Relaxed structures from a DFT study of a free-standing (001) film of 6 cation layers cut from polar orthorhombic (Pca21) Hf0.5Zr0.5O2; polar axis c, Hf and Zr in alternate planes, 1×2 cell, with 1 × (OH⁻ added on the positive face and H⁺ added on the negative face) per 53 Å² cell

They can include metastable forms, forms that only their symmetry keeps from distorting, and reference structures, such as a clean host or a free molecule. Many lattices were held, and may come from another functional. Learned potentials proposed many of the starting structures, and made any amorphous part.

A film (2 H, 12 Hf, 49 O and 12 Zr atoms), relaxed in r2SCAN+rVV10:
75
Lattice="5.0381 0 0 -0.0032 10.4978 0 0 0 30.1" pbc="T T F"
H 3.323 10.266 7.01
O 2.569 9.655 7.106
O 2.349 6.39 7.189
O 0.079 3.942 7.394
O 0.071 8.633 7.618
O 4.76 1 7.716
Zr 3.36 7.813 8.123
Hf 1.152 5.32 8.357
Hf 1.015 10.16 8.389
Zr 4.131 2.702 8.558
O 2.573 3.982 9.244
O 4.713 6.553 9.19
O 2.33 1.258 9.438
O 2.556 9.059 9.631
O 2.214 6.532 9.78
O 0.117 4.146 9.961
O 4.764 1.743 10.299
O 0.145 9.506 10.25
Hf 3.716 5.457 10.702
Hf 3.559 0.127 10.812
Zr 1.461 2.763 10.781
Zr 1.329 7.945 11.055
O 2.777 4.035 11.932
O 0.136 6.155 12.002
O 2.319 1.371 12.095
O 2.661 9.273 12.147
O 2.67 6.64 12.185
O 0.417 3.354 12.593
O 4.659 0.614 12.658
O 0.442 8.55 12.862
Hf 1.409 5.081 13.308
Zr 3.796 2.434 13.351
Zr 3.719 7.815 13.506
Hf 1.312 10.394 13.462
O 2.734 3.866 14.539
O 2.338 6.457 14.623
O 2.374 1.233 14.662
O 2.755 9.162 14.738
O 0.276 4.572 14.967
O 4.776 1.88 15.085
O 4.749 7.093 15.103
O 0.34 9.837 15.229
Zr 1.399 2.836 15.867
Hf 3.667 5.433 15.927
Zr 1.348 8.035 15.892
Hf 3.71 0.254 16.009
O 2.381 4.323 17.07
O 2.542 6.923 17.081
O 2.583 1.68 17.165
O 0.062 3.317 17.448
O 2.736 9.436 17.397
O 0.298 8.477 17.568
O 4.893 0.724 17.728
O 4.69 5.976 17.695
Hf 1.04 4.835 18.509
Zr 3.72 7.678 18.571
Hf 1.252 10.113 18.583
Zr 3.888 2.306 18.714
O 2.376 3.505 19.618
O 2.142 6.182 19.592
O 2.447 0.931 19.683
O 4.888 9.218 19.782
O 4.858 3.977 20.024
O 2.392 8.856 20.162
O 4.542 6.667 20.402
O 4.82 1.371 20.553
Hf 3.239 5.038 20.83
Zr 1.579 2.246 21.168
Zr 0.861 7.878 21.183
Hf 3.669 10.257 21.164
O 2.385 3.805 22.141
O 2.211 6.555 22.2
O 2.373 0.812 22.253
O 4.802 9.032 22.316
H 2.102 6.206 23.09

A film (2 H, 12 Hf, 49 O and 12 Zr atoms), relaxed in r2SCAN+rVV10:
75
Lattice="5.0381 0 0 -0.0032 10.4978 0 0 0 30.2" pbc="T T F"
H 3.339 10.238 7.019
O 2.584 9.627 7.115
O 2.361 6.361 7.193
O 0.096 3.91 7.402
O 0.086 8.605 7.632
O 4.778 0.972 7.723
Zr 3.373 7.783 8.13
Hf 1.169 5.29 8.362
Hf 1.031 10.132 8.399
Zr 4.15 2.672 8.569
O 4.723 6.515 9.189
O 2.592 3.954 9.256
O 2.35 1.23 9.45
O 2.576 9.032 9.64
O 2.226 6.504 9.783
O 0.137 4.114 9.971
O 4.787 1.711 10.307
O 0.164 9.477 10.261
Hf 3.73 5.427 10.706
Hf 3.58 0.098 10.822
Zr 1.483 2.731 10.791
Zr 1.351 7.919 11.066
O 2.793 4.009 11.948
O 0.155 6.124 12.009
O 2.343 1.343 12.11
O 2.691 6.615 12.182
O 2.683 9.247 12.157
O 0.434 3.319 12.606
O 4.683 0.585 12.669
O 0.469 8.521 12.875
Hf 1.423 5.049 13.317
Zr 3.819 2.397 13.368
Zr 3.746 7.778 13.509
Hf 1.336 10.365 13.476
O 2.758 3.832 14.564
O 2.365 6.414 14.614
O 2.397 1.199 14.682
O 2.781 9.126 14.745
O 0.305 4.525 14.987
O 4.798 1.84 15.104
O 4.783 7.032 15.082
O 0.361 9.803 15.242
Zr 1.416 2.809 15.877
Hf 3.681 5.39 15.946
Zr 1.37 7.99 15.873
Hf 3.732 0.215 16.034
O 2.634 6.927 17.021
O 2.406 4.278 17.138
O 2.596 1.654 17.178
O 2.762 9.411 17.423
O 0.07 3.26 17.469
O 0.328 8.434 17.55
O 4.746 5.93 17.689
O 4.894 0.69 17.773
Hf 1.008 4.742 18.574
Zr 3.762 7.632 18.564
Hf 1.24 10.034 18.596
Zr 3.856 2.288 18.725
O 2.21 6.146 19.475
O 2.433 0.883 19.688
O 2.366 3.471 19.775
O 4.898 9.132 19.786
O 4.839 3.891 20.058
O 2.41 8.791 20.184
O 4.607 6.564 20.369
O 4.821 1.259 20.585
Hf 3.21 5.151 20.872
Zr 1.541 2.07 21.136
Zr 0.965 7.72 21.243
Hf 3.707 10.108 21.198
O 2.195 6.414 22.101
O 2.383 0.723 22.261
O 2.454 3.681 22.283
O 4.845 8.936 22.332
H 2.283 3.976 23.181

A film (2 H, 12 Hf, 49 O and 12 Zr atoms), relaxed in r2SCAN+rVV10:
75
Lattice="5.0381 0 0 -0.0032 10.4978 0 0 0 30.1" pbc="T T F"
H 3.292 10.162 6.981
O 2.539 9.55 7.084
O 2.327 6.289 7.183
O 0.059 3.847 7.371
O 0.044 8.532 7.597
O 4.735 0.898 7.679
Zr 3.341 7.714 8.111
Hf 1.131 5.218 8.345
Hf 0.989 10.06 8.366
Zr 4.101 2.597 8.521
O 2.545 3.879 9.231
O 4.697 6.455 9.179
O 2.301 1.154 9.39
O 2.522 8.953 9.604
O 2.199 6.424 9.79
O 0.081 4.04 9.929
O 0.117 9.391 10.238
O 4.736 1.634 10.254
Zr 1.422 2.663 10.746
Hf 3.713 5.358 10.692
Hf 3.519 0.015 10.775
Zr 1.297 7.837 11.053
O 2.78 3.922 11.925
O 2.27 1.262 12.032
O 0.15 6.051 11.964
O 2.616 9.163 12.119
O 2.671 6.524 12.214
O 4.598 0.521 12.6
O 0.407 3.262 12.561
O 0.404 8.423 12.877
Zr 3.731 2.361 13.279
Hf 1.439 5.003 13.288
Hf 1.25 10.308 13.411
Zr 3.687 7.698 13.552
O 2.329 1.16 14.572
O 2.672 3.761 14.61
O 2.308 6.357 14.699
O 2.674 9.073 14.676
O 0.212 4.572 14.845
O 4.761 1.771 14.952
O 4.656 7.03 15.231
O 0.264 9.747 15.177
Zr 1.217 2.825 15.843
Hf 3.629 0.228 15.893
Zr 1.324 7.945 15.86
Hf 3.76 5.239 16.104
O 4.633 3.475 16.978
O 2.252 1.516 17.099
O 2.664 9.385 17.219
O 2.34 6.759 17.275
O 2.272 4.145 17.373
O 0.262 8.612 17.486
O 4.648 0.89 17.633
O 4.762 6.066 17.756
Zr 3.696 7.931 18.437
Hf 1.106 10.259 18.386
Zr 3.609 2.555 18.485
Hf 1.362 5.386 18.716
O 0.053 3.916 19.473
O 2.086 1.113 19.614
O 2.235 8.932 19.712
O 2.9 6.445 19.761
O 4.724 9.44 19.775
O 2.552 3.835 20.093
O 4.498 1.562 20.33
O 0.408 6.4 20.518
Hf 3.272 10.417 20.807
Zr 1.034 2.629 20.952
Hf 4.013 5.033 21.051
Zr 1.982 7.49 21.345
O 2.239 1.369 22.173
O 0.07 3.81 22.166
O 2.778 9.099 22.219
O 2.925 6.103 22.323
H 2.22 1.205 23.119

A film (2 H, 12 Hf, 49 O and 12 Zr atoms), relaxed in r2SCAN+rVV10:
75
Lattice="5.0381 0 0 -0.0032 10.4978 0 0 0 30.2" pbc="T T F"
H 3.337 10.239 6.977
O 2.359 6.361 7.148
O 2.582 9.627 7.073
O 0.092 3.911 7.355
O 0.085 8.605 7.588
O 4.775 0.972 7.678
Zr 3.371 7.783 8.086
Hf 1.165 5.29 8.316
Hf 1.028 10.133 8.355
Zr 4.146 2.672 8.523
O 4.722 6.518 9.146
O 2.588 3.953 9.208
O 2.347 1.228 9.407
O 2.574 9.03 9.598
O 2.224 6.502 9.737
O 0.132 4.114 9.923
O 0.161 9.48 10.217
O 4.783 1.711 10.261
Zr 1.478 2.731 10.746
Hf 3.727 5.427 10.662
Hf 3.577 0.099 10.78
Zr 1.346 7.917 11.018
O 2.786 4.012 11.901
O 0.152 6.123 11.962
O 2.339 1.346 12.07
O 2.689 6.619 12.137
O 2.678 9.249 12.115
O 4.678 0.587 12.629
O 0.425 3.318 12.552
O 0.461 8.523 12.823
Zr 3.815 2.404 13.329
Hf 1.414 5.045 13.272
Hf 1.331 10.366 13.43
Zr 3.738 7.785 13.462
O 2.742 3.826 14.512
O 2.385 1.199 14.649
O 2.354 6.419 14.569
O 2.774 9.128 14.707
O 0.282 4.515 14.928
O 4.778 7.037 15.037
O 4.791 1.845 15.066
O 0.349 9.793 15.186
Zr 1.359 7.995 15.837
Zr 1.411 2.809 15.85
Hf 3.676 5.4 15.882
Hf 3.73 0.211 15.98
O 2.343 4.344 17.019
O 2.636 6.943 16.987
O 2.631 1.666 17.154
O 2.781 9.43 17.402
O 0.085 3.265 17.469
O 0.353 8.423 17.529
O 4.732 5.914 17.645
O 4.948 0.66 17.684
Hf 1.053 4.788 18.522
Zr 3.773 7.607 18.532
Hf 1.279 10.044 18.587
Zr 3.934 2.198 18.697
O 2.227 6.164 19.49
O 2.521 3.541 19.562
O 2.43 0.916 19.72
O 4.91 9.101 19.739
O 0.015 3.8 20.125
O 2.425 8.809 20.138
O 4.661 6.514 20.337
O 4.856 1.21 20.479
Hf 3.225 5.128 20.927
Zr 1.517 2.39 20.962
Hf 3.769 10.106 21.099
Zr 1 7.701 21.199
O 2.454 3.65 22.11
O 2.261 6.477 22.077
O 2.362 0.729 22.266
O 4.887 8.979 22.281
H 2.371 0.827 23.223

A film (2 H, 12 Hf, 49 O and 12 Zr atoms), relaxed in r2SCAN+rVV10:
75
Lattice="5.0381 0 0 -0.0032 10.4978 0 0 0 31" pbc="T T F"
H 2.095 9.267 7.022
O 2.41 9.442 7.915
O 2.29 6.316 8.034
O 0.003 3.909 8.222
O 4.916 1.011 8.465
O 4.992 8.584 8.452
Zr 3.328 7.703 9.009
Hf 1.132 5.208 9.203
Hf 0.956 10.068 9.247
Zr 4.121 2.57 9.359
O 4.715 6.445 10.048
O 2.546 3.888 10.097
O 2.379 1.17 10.247
O 2.515 8.995 10.438
O 2.221 6.437 10.649
O 0.076 4.004 10.786
O 4.815 1.559 11.066
O 0.1 9.338 11.107
Hf 3.722 5.34 11.546
Hf 3.533 0.014 11.643
Zr 1.445 2.654 11.591
Zr 1.301 7.822 11.917
O 2.8 3.905 12.79
O 0.167 6.038 12.815
O 2.289 1.252 12.892
O 2.627 9.142 12.971
O 2.685 6.501 13.076
O 0.421 3.247 13.412
O 4.618 0.514 13.461
O 0.421 8.405 13.752
Zr 3.75 2.355 14.147
Hf 1.453 4.986 14.145
Hf 1.268 10.295 14.272
Zr 3.696 7.681 14.411
O 2.346 1.148 15.433
O 2.682 3.75 15.474
O 2.692 9.062 15.533
O 2.318 6.345 15.56
O 0.219 4.56 15.698
O 4.776 1.763 15.818
O 0.283 9.742 16.041
O 4.666 7.021 16.095
Zr 1.233 2.815 16.707
Zr 1.335 7.937 16.718
Hf 3.646 0.217 16.755
Hf 3.775 5.23 16.965
O 4.649 3.469 17.84
O 2.269 1.508 17.96
O 2.354 6.752 18.135
O 2.679 9.377 18.079
O 2.287 4.137 18.235
O 0.277 8.605 18.346
O 4.665 0.884 18.495
O 4.777 6.058 18.618
Hf 1.121 10.252 19.247
Zr 3.625 2.549 19.347
Zr 3.71 7.924 19.295
Hf 1.378 5.381 19.577
O 0.071 3.909 20.334
O 2.103 1.107 20.473
O 2.918 6.439 20.621
O 2.252 8.926 20.573
O 4.741 9.433 20.635
O 2.57 3.829 20.954
O 4.516 1.557 21.191
O 0.427 6.393 21.379
Hf 3.29 10.412 21.667
Zr 1.052 2.623 21.812
Hf 4.032 5.027 21.913
Zr 2.001 7.484 22.206
O 2.259 1.363 23.033
O 0.089 3.804 23.027
O 2.796 9.094 23.08
O 2.945 6.097 23.184
H 2.236 1.196 23.978
